Relaxed structures from a DFT study of the Ag vacancy at the 1/2⟨110⟩ edge dislocation in Ag (Fm-3m)

They can include metastable forms and reference structures, such as a clean host or a free molecule. Learned potentials proposed many of the starting structures, and made any amorphous part.

The host alone in the perfect supercell (Ag288), relaxed in PBEsol:
288
Lattice="22.9323 0 0 11.4661 21.0646 0 0 0 9.93" pbc="T T T"
Ag 0 0 0
Ag 2.866 0 0
Ag 5.733 0 0
Ag 8.6 0 0
Ag 11.466 0 0
Ag 14.333 0 0
Ag 17.199 0 0
Ag 20.066 0 0
Ag 5.733 7.022 0
Ag 8.6 7.022 0
Ag 11.466 7.022 0
Ag 14.333 7.022 0
Ag 17.199 7.022 0
Ag 20.066 7.022 0
Ag 22.932 7.022 0
Ag 25.799 7.022 0
Ag 8.6 14.043 0
Ag 11.466 14.043 0
Ag 14.333 14.043 0
Ag 17.199 14.043 0
Ag 20.066 14.043 0
Ag 22.932 14.043 0
Ag 25.799 14.043 0
Ag 28.665 14.043 0
Ag 1.433 2.341 0.828
Ag 4.3 2.341 0.828
Ag 7.166 2.341 0.828
Ag 10.033 2.341 0.828
Ag 12.899 2.341 0.828
Ag 15.766 2.341 0.828
Ag 18.633 2.341 0.828
Ag 21.499 2.341 0.828
Ag 7.166 9.362 0.827
Ag 10.033 9.362 0.827
Ag 12.899 9.362 0.827
Ag 15.766 9.362 0.827
Ag 18.633 9.362 0.827
Ag 21.499 9.362 0.827
Ag 24.366 9.362 0.827
Ag 27.232 9.362 0.827
Ag 10.033 16.384 0.827
Ag 12.899 16.384 0.827
Ag 15.766 16.384 0.827
Ag 18.633 16.384 0.827
Ag 21.499 16.384 0.827
Ag 24.366 16.384 0.827
Ag 27.232 16.384 0.827
Ag 30.099 16.384 0.827
Ag 2.866 4.681 1.655
Ag 5.733 4.681 1.655
Ag 8.6 4.681 1.655
Ag 11.466 4.681 1.655
Ag 14.333 4.681 1.655
Ag 17.199 4.681 1.655
Ag 20.066 4.681 1.655
Ag 22.932 4.681 1.655
Ag 8.6 11.703 1.655
Ag 11.466 11.703 1.655
Ag 14.333 11.703 1.655
Ag 17.199 11.703 1.655
Ag 20.066 11.703 1.655
Ag 22.932 11.703 1.655
Ag 25.799 11.703 1.655
Ag 28.665 11.703 1.655
Ag 11.466 18.724 1.655
Ag 14.333 18.724 1.655
Ag 17.199 18.724 1.655
Ag 20.066 18.724 1.655
Ag 22.932 18.724 1.655
Ag 25.799 18.724 1.655
Ag 28.665 18.724 1.655
Ag 31.532 18.724 1.655
Ag 1.433 0 2.482
Ag 4.3 0 2.482
Ag 7.166 0 2.482
Ag 10.033 0 2.482
Ag 12.899 0 2.482
Ag 15.766 0 2.482
Ag 18.633 0 2.482
Ag 21.499 0 2.482
Ag 4.3 7.022 2.482
Ag 7.166 7.022 2.482
Ag 10.033 7.022 2.482
Ag 12.899 7.022 2.482
Ag 15.766 7.022 2.482
Ag 18.633 7.022 2.482
Ag 21.499 7.022 2.482
Ag 24.366 7.022 2.482
Ag 10.033 14.043 2.482
Ag 12.899 14.043 2.482
Ag 15.766 14.043 2.482
Ag 18.633 14.043 2.482
Ag 21.499 14.043 2.482
Ag 24.366 14.043 2.482
Ag 27.232 14.043 2.482
Ag 30.099 14.043 2.482
Ag 2.867 2.341 3.31
Ag 5.733 2.341 3.31
Ag 8.6 2.341 3.31
Ag 11.466 2.341 3.31
Ag 14.333 2.341 3.31
Ag 17.199 2.341 3.31
Ag 20.066 2.341 3.31
Ag 22.932 2.341 3.31
Ag 5.733 9.362 3.31
Ag 8.6 9.362 3.31
Ag 11.466 9.362 3.31
Ag 14.333 9.362 3.31
Ag 17.199 9.362 3.31
Ag 20.066 9.362 3.31
Ag 22.932 9.362 3.31
Ag 25.799 9.362 3.31
Ag 11.466 16.384 3.31
Ag 14.333 16.384 3.31
Ag 17.199 16.384 3.31
Ag 20.066 16.384 3.31
Ag 22.932 16.384 3.31
Ag 25.799 16.384 3.31
Ag 28.665 16.384 3.31
Ag 31.532 16.384 3.31
Ag 4.3 4.681 4.138
Ag 7.166 4.681 4.138
Ag 10.033 4.681 4.138
Ag 12.899 4.681 4.138
Ag 15.766 4.681 4.138
Ag 18.633 4.681 4.138
Ag 21.499 4.681 4.138
Ag 24.366 4.681 4.138
Ag 7.166 11.703 4.138
Ag 10.033 11.703 4.138
Ag 12.899 11.703 4.138
Ag 15.766 11.703 4.138
Ag 18.633 11.703 4.138
Ag 21.499 11.703 4.138
Ag 24.366 11.703 4.138
Ag 27.232 11.703 4.138
Ag 12.899 18.724 4.138
Ag 15.766 18.724 4.138
Ag 18.633 18.724 4.138
Ag 21.499 18.724 4.138
Ag 24.366 18.724 4.138
Ag 27.232 18.724 4.138
Ag 30.099 18.724 4.138
Ag 32.965 18.724 4.138
Ag 0 0 4.965
Ag 2.866 0 4.965
Ag 5.733 0 4.965
Ag 8.6 0 4.965
Ag 11.466 0 4.965
Ag 14.333 0 4.965
Ag 17.199 0 4.965
Ag 20.066 0 4.965
Ag 5.733 7.022 4.965
Ag 8.6 7.022 4.965
Ag 11.466 7.022 4.965
Ag 14.333 7.022 4.965
Ag 17.199 7.022 4.965
Ag 20.066 7.022 4.965
Ag 22.932 7.022 4.965
Ag 25.799 7.022 4.965
Ag 8.6 14.043 4.965
Ag 11.466 14.043 4.965
Ag 14.333 14.043 4.965
Ag 17.199 14.043 4.965
Ag 20.066 14.043 4.965
Ag 22.932 14.043 4.965
Ag 25.799 14.043 4.965
Ag 28.665 14.043 4.965
Ag 1.433 2.341 5.793
Ag 4.3 2.341 5.793
Ag 7.166 2.341 5.793
Ag 10.033 2.341 5.793
Ag 12.899 2.341 5.793
Ag 15.766 2.341 5.793
Ag 18.633 2.341 5.793
Ag 21.499 2.341 5.793
Ag 7.166 9.362 5.793
Ag 10.033 9.362 5.793
Ag 12.899 9.362 5.793
Ag 15.766 9.362 5.793
Ag 18.633 9.362 5.793
Ag 21.499 9.362 5.793
Ag 24.366 9.362 5.793
Ag 27.232 9.362 5.793
Ag 10.033 16.384 5.793
Ag 12.899 16.384 5.793
Ag 15.766 16.384 5.793
Ag 18.633 16.384 5.793
Ag 21.499 16.384 5.793
Ag 24.366 16.384 5.793
Ag 27.232 16.384 5.793
Ag 30.099 16.384 5.793
Ag 2.866 4.681 6.62
Ag 5.733 4.681 6.62
Ag 8.6 4.681 6.62
Ag 11.466 4.681 6.62
Ag 14.333 4.681 6.62
Ag 17.199 4.681 6.62
Ag 20.066 4.681 6.62
Ag 22.932 4.681 6.62
Ag 8.6 11.703 6.62
Ag 11.466 11.703 6.62
Ag 14.333 11.703 6.62
Ag 17.199 11.703 6.62
Ag 20.066 11.703 6.62
Ag 22.932 11.703 6.62
Ag 25.799 11.703 6.62
Ag 28.665 11.703 6.62
Ag 11.466 18.724 6.62
Ag 14.333 18.724 6.62
Ag 17.199 18.724 6.62
Ag 20.066 18.724 6.62
Ag 22.932 18.724 6.62
Ag 25.799 18.724 6.62
Ag 28.665 18.724 6.62
Ag 31.532 18.724 6.62
Ag 1.433 0 7.447
Ag 4.3 0 7.447
Ag 7.166 0 7.447
Ag 10.033 0 7.447
Ag 12.899 0 7.447
Ag 15.766 0 7.447
Ag 18.633 0 7.447
Ag 21.499 0 7.447
Ag 4.3 7.022 7.447
Ag 7.166 7.022 7.447
Ag 10.033 7.022 7.447
Ag 12.899 7.022 7.447
Ag 15.766 7.022 7.447
Ag 18.633 7.022 7.447
Ag 21.499 7.022 7.447
Ag 24.366 7.022 7.447
Ag 10.033 14.043 7.447
Ag 12.899 14.043 7.447
Ag 15.766 14.043 7.447
Ag 18.633 14.043 7.447
Ag 21.499 14.043 7.447
Ag 24.366 14.043 7.447
Ag 27.232 14.043 7.447
Ag 30.099 14.043 7.447
Ag 2.867 2.341 8.275
Ag 5.733 2.341 8.275
Ag 8.6 2.341 8.275
Ag 11.466 2.341 8.275
Ag 14.333 2.341 8.275
Ag 17.199 2.341 8.275
Ag 20.066 2.341 8.275
Ag 22.932 2.341 8.275
Ag 5.733 9.362 8.275
Ag 8.6 9.362 8.275
Ag 11.466 9.362 8.275
Ag 14.333 9.362 8.275
Ag 17.199 9.362 8.275
Ag 20.066 9.362 8.275
Ag 22.932 9.362 8.275
Ag 25.799 9.362 8.275
Ag 11.466 16.384 8.275
Ag 14.333 16.384 8.275
Ag 17.199 16.384 8.275
Ag 20.066 16.384 8.275
Ag 22.932 16.384 8.275
Ag 25.799 16.384 8.275
Ag 28.665 16.384 8.275
Ag 31.532 16.384 8.275
Ag 4.3 4.681 9.102
Ag 7.166 4.681 9.102
Ag 10.033 4.681 9.102
Ag 12.899 4.681 9.102
Ag 15.766 4.681 9.102
Ag 18.633 4.681 9.102
Ag 21.499 4.681 9.102
Ag 24.366 4.681 9.102
Ag 7.166 11.703 9.102
Ag 10.033 11.703 9.102
Ag 12.899 11.703 9.102
Ag 15.766 11.703 9.102
Ag 18.633 11.703 9.102
Ag 21.499 11.703 9.102
Ag 24.366 11.703 9.102
Ag 27.232 11.703 9.102
Ag 12.899 18.724 9.102
Ag 15.766 18.724 9.102
Ag 18.633 18.724 9.102
Ag 21.499 18.724 9.102
Ag 24.366 18.724 9.102
Ag 27.232 18.724 9.102
Ag 30.099 18.724 9.102
Ag 32.965 18.724 9.102

The defect in the perfect supercell (Ag287), relaxed in PBEsol with the first 50 atoms held:
287
Lattice="22.9323 0 0 11.4661 21.0646 0 0 0 9.93" pbc="T T T"
Ag 5.733 7.022 0
Ag 8.6 7.022 0
Ag 11.466 7.022 0
Ag 14.333 7.022 0
Ag 10.033 2.341 0.828
Ag 18.633 9.362 0.828
Ag 21.499 9.362 0.828
Ag 24.366 9.362 0.828
Ag 21.499 16.384 0.828
Ag 8.6 4.681 1.655
Ag 11.466 4.681 1.655
Ag 20.066 11.703 1.655
Ag 22.932 11.703 1.655
Ag 10.033 0 2.483
Ag 7.166 7.022 2.483
Ag 10.033 7.022 2.483
Ag 12.899 7.022 2.483
Ag 21.499 14.043 2.483
Ag 17.199 9.362 3.31
Ag 20.066 9.362 3.31
Ag 22.932 9.362 3.31
Ag 25.799 9.362 3.31
Ag 10.033 4.681 4.138
Ag 21.499 11.703 4.138
Ag 21.499 18.724 4.138
Ag 5.733 7.022 4.965
Ag 8.6 7.022 4.965
Ag 11.466 7.022 4.965
Ag 14.333 7.022 4.965
Ag 10.033 2.341 5.793
Ag 18.633 9.362 5.793
Ag 21.499 9.362 5.793
Ag 24.366 9.362 5.793
Ag 21.499 16.384 5.793
Ag 8.6 4.681 6.62
Ag 11.466 4.681 6.62
Ag 20.066 11.703 6.62
Ag 22.932 11.703 6.62
Ag 10.033 0 7.448
Ag 7.166 7.022 7.448
Ag 10.033 7.022 7.448
Ag 12.899 7.022 7.448
Ag 21.499 14.043 7.448
Ag 17.199 9.362 8.275
Ag 20.066 9.362 8.275
Ag 22.932 9.362 8.275
Ag 25.799 9.362 8.275
Ag 10.033 4.681 9.103
Ag 21.499 11.703 9.103
Ag 21.499 18.724 9.103
Ag 8.598 -0.001 0
Ag 11.469 -0.001 0.001
Ag 17.201 7.019 0.001
Ag 20.067 7.017 0.002
Ag 22.932 7.017 0.002
Ag 25.797 7.019 0
Ag 17.199 14.044 0.001
Ag 20.065 14.044 0.001
Ag 22.933 14.044 0.001
Ag 25.8 14.043 0
Ag 14.317 21.059 0
Ag 28.681 21.056 0
Ag 1.43 2.335 0.832
Ag 4.295 2.337 0.827
Ag 7.164 2.339 0.828
Ag 12.902 2.339 0.827
Ag 15.771 2.335 0.826
Ag 18.637 2.333 0.832
Ag 21.499 2.323 0.834
Ag 7.168 9.365 0.826
Ag 10.033 9.366 0.825
Ag 12.898 9.365 0.826
Ag 15.766 9.362 0.827
Ag 27.233 9.361 0.827
Ag 10.033 16.417 0.8
Ag 12.891 16.391 0.82
Ag 15.761 16.383 0.83
Ag 18.631 16.384 0.829
Ag 24.368 16.384 0.829
Ag 27.238 16.383 0.829
Ag 30.108 16.389 0.819
Ag 8.6 11.71 1.65
Ag 11.466 11.71 1.65
Ag 11.446 18.724 1.63
Ag 14.317 18.722 1.649
Ag 28.682 18.721 1.648
Ag 31.553 18.722 1.629
Ag 2.865 4.679 1.656
Ag 5.732 4.679 1.655
Ag 14.334 4.679 1.655
Ag 17.201 4.679 1.656
Ag 20.068 4.672 1.659
Ag 22.931 4.673 1.659
Ag 14.332 11.703 1.653
Ag 17.199 11.703 1.655
Ag 25.799 11.702 1.655
Ag 28.665 11.702 1.653
Ag 17.191 18.724 1.656
Ag 20.064 18.724 1.656
Ag 22.935 18.724 1.655
Ag 25.808 18.723 1.655
Ag 4.291 -0.002 2.48
Ag 7.162 -0.001 2.482
Ag 12.904 -0.002 2.48
Ag 4.299 7.021 2.482
Ag 15.766 7.021 2.483
Ag 18.634 7.02 2.484
Ag 21.499 7.018 2.484
Ag 24.364 7.019 2.483
Ag 10.032 14.049 2.472
Ag 12.9 14.046 2.477
Ag 15.764 14.044 2.484
Ag 18.631 14.044 2.484
Ag 24.367 14.044 2.484
Ag 27.233 14.043 2.483
Ag 30.097 14.044 2.477
Ag 12.887 21.058 2.484
Ag 27.241 21.061 2.479
Ag 30.113 21.055 2.482
Ag 32.965 21.056 2.488
Ag 2.862 2.338 3.31
Ag 5.73 2.339 3.309
Ag 8.598 2.34 3.31
Ag 11.468 2.34 3.309
Ag 14.337 2.338 3.308
Ag 17.204 2.336 3.31
Ag 20.068 2.335 3.321
Ag 22.93 2.335 3.321
Ag 5.734 9.362 3.309
Ag 8.6 9.365 3.307
Ag 11.466 9.364 3.307
Ag 14.333 9.362 3.309
Ag 11.462 16.39 3.294
Ag 14.327 16.384 3.311
Ag 17.195 16.385 3.313
Ag 20.064 16.385 3.312
Ag 22.933 16.384 3.311
Ag 25.802 16.384 3.312
Ag 28.671 16.383 3.31
Ag 31.537 16.388 3.293
Ag 4.298 4.68 4.137
Ag 7.166 4.68 4.137
Ag 12.901 4.68 4.137
Ag 15.768 4.679 4.137
Ag 18.633 4.68 4.141
Ag 21.499 4.679 4.144
Ag 24.365 4.68 4.141
Ag 7.167 11.704 4.135
Ag 10.033 11.705 4.132
Ag 12.899 11.704 4.134
Ag 15.764 11.705 4.138
Ag 18.631 11.704 4.139
Ag 24.366 11.704 4.138
Ag 27.234 11.704 4.138
Ag 12.893 18.726 4.139
Ag 15.756 18.726 4.138
Ag 18.628 18.724 4.138
Ag 24.37 18.724 4.137
Ag 27.243 18.723 4.137
Ag 30.105 18.723 4.137
Ag 32.965 18.724 4.138
Ag 2.861 0.001 4.965
Ag 5.729 0 4.964
Ag 8.599 0 4.965
Ag 11.467 -0.001 4.964
Ag 14.336 -0.001 4.963
Ag 17.205 0 4.964
Ag 17.199 7.022 4.966
Ag 20.066 7.02 4.968
Ag 22.932 7.02 4.968
Ag 25.798 7.022 4.966
Ag 8.602 14.049 4.955
Ag 11.464 14.049 4.954
Ag 14.328 14.048 4.965
Ag 17.195 14.046 4.967
Ag 20.064 14.044 4.967
Ag 22.934 14.044 4.966
Ag 25.802 14.045 4.967
Ag 28.67 14.046 4.965
Ag 31.536 21.058 4.982
Ag 34.394 21.06 4.983
Ag 1.435 2.34 5.799
Ag 4.299 2.341 5.792
Ag 7.165 2.34 5.792
Ag 12.901 2.34 5.791
Ag 15.768 2.34 5.792
Ag 18.632 2.338 5.798
Ag 21.5 2.335 5.803
Ag 7.168 9.365 5.792
Ag 10.033 9.366 5.791
Ag 12.898 9.364 5.792
Ag 15.766 9.363 5.792
Ag 27.233 9.363 5.793
Ag 10.033 16.393 5.787
Ag 12.885 16.393 5.793
Ag 15.757 16.388 5.796
Ag 18.628 16.386 5.795
Ag 24.37 16.385 5.794
Ag 27.241 16.386 5.795
Ag 30.112 16.39 5.792
Ag 2.867 4.682 6.622
Ag 5.733 4.682 6.62
Ag 14.333 4.681 6.62
Ag 17.2 4.681 6.622
Ag 20.066 4.674 6.626
Ag 22.932 4.674 6.625
Ag 8.601 11.711 6.617
Ag 11.464 11.712 6.616
Ag 14.331 11.705 6.619
Ag 17.198 11.705 6.621
Ag 25.8 11.705 6.62
Ag 28.667 11.705 6.619
Ag 11.445 18.727 6.647
Ag 14.316 18.728 6.628
Ag 17.19 18.726 6.62
Ag 20.063 18.724 6.621
Ag 22.934 18.724 6.62
Ag 25.807 18.725 6.619
Ag 28.681 18.726 6.627
Ag 31.552 18.725 6.646
Ag 4.294 0.001 7.447
Ag 7.164 0 7.447
Ag 12.901 0 7.446
Ag 15.771 0.001 7.446
Ag 4.299 7.023 7.448
Ag 15.766 7.023 7.448
Ag 18.634 7.019 7.45
Ag 24.364 7.019 7.449
Ag 15.761 14.049 7.449
Ag 18.63 14.045 7.448
Ag 24.368 14.045 7.448
Ag 27.237 14.047 7.449
Ag 30.102 14.049 7.443
Ag 10.033 14.061 7.442
Ag 12.895 14.05 7.443
Ag 21.499 7.018 7.45
Ag 32.965 21.031 7.476
Ag 12.89 21.06 7.457
Ag 30.107 21.057 7.455
Ag 2.866 2.339 8.277
Ag 5.732 2.341 8.275
Ag 8.599 2.34 8.275
Ag 11.467 2.34 8.275
Ag 14.333 2.34 8.274
Ag 17.2 2.338 8.277
Ag 20.069 2.324 8.284
Ag 22.93 2.324 8.282
Ag 5.735 9.365 8.275
Ag 8.6 9.367 8.274
Ag 11.465 9.367 8.273
Ag 14.331 9.365 8.275
Ag 11.447 16.418 8.279
Ag 14.318 16.393 8.276
Ag 17.192 16.386 8.278
Ag 20.063 16.384 8.275
Ag 22.934 16.384 8.276
Ag 25.806 16.385 8.277
Ag 28.681 16.39 8.275
Ag 31.552 16.415 8.279
Ag 4.3 4.681 9.103
Ag 7.166 4.681 9.103
Ag 12.9 4.681 9.103
Ag 15.766 4.681 9.103
Ag 18.635 4.674 9.105
Ag 21.499 4.67 9.107
Ag 24.364 4.674 9.105
Ag 7.168 11.71 9.101
Ag 10.033 11.714 9.098
Ag 12.897 11.71 9.1
Ag 15.766 11.704 9.102
Ag 18.632 11.703 9.102
Ag 24.366 11.703 9.102
Ag 27.232 11.703 9.102
Ag 12.855 18.727 9.102
Ag 15.757 18.725 9.104
Ag 18.629 18.725 9.102
Ag 24.37 18.724 9.104
Ag 27.241 18.723 9.102
Ag 30.144 18.722 9.103
Ag 5.726 -0.001 9.928
Ag 14.332 14.046 9.928
Ag 28.666 14.045 9.929
Ag 8.602 14.06 9.923
Ag 11.463 14.06 9.922
Ag 31.552 21.031 9.927
Ag 34.378 21.034 9.927
Ag 25.806 21.062 9.928
